Relaxed crystal structures

Na2Sn4O9 (P-3c1), relaxed in HSE06:
{"group": "P-3c1", "cell": {"a": 5.417, "c": 14.528}, "sites": [["Na", "4c", 0, 0, 0.1483], ["Sn", "4d", "1/3", "2/3", 0.0239], ["Sn", "4d", "1/3", "2/3", 0.3126], ["O", "6f", 0.3423, 0, 0.25], ["O", "12g", 0.039, 0.4014, 0.9205]]}
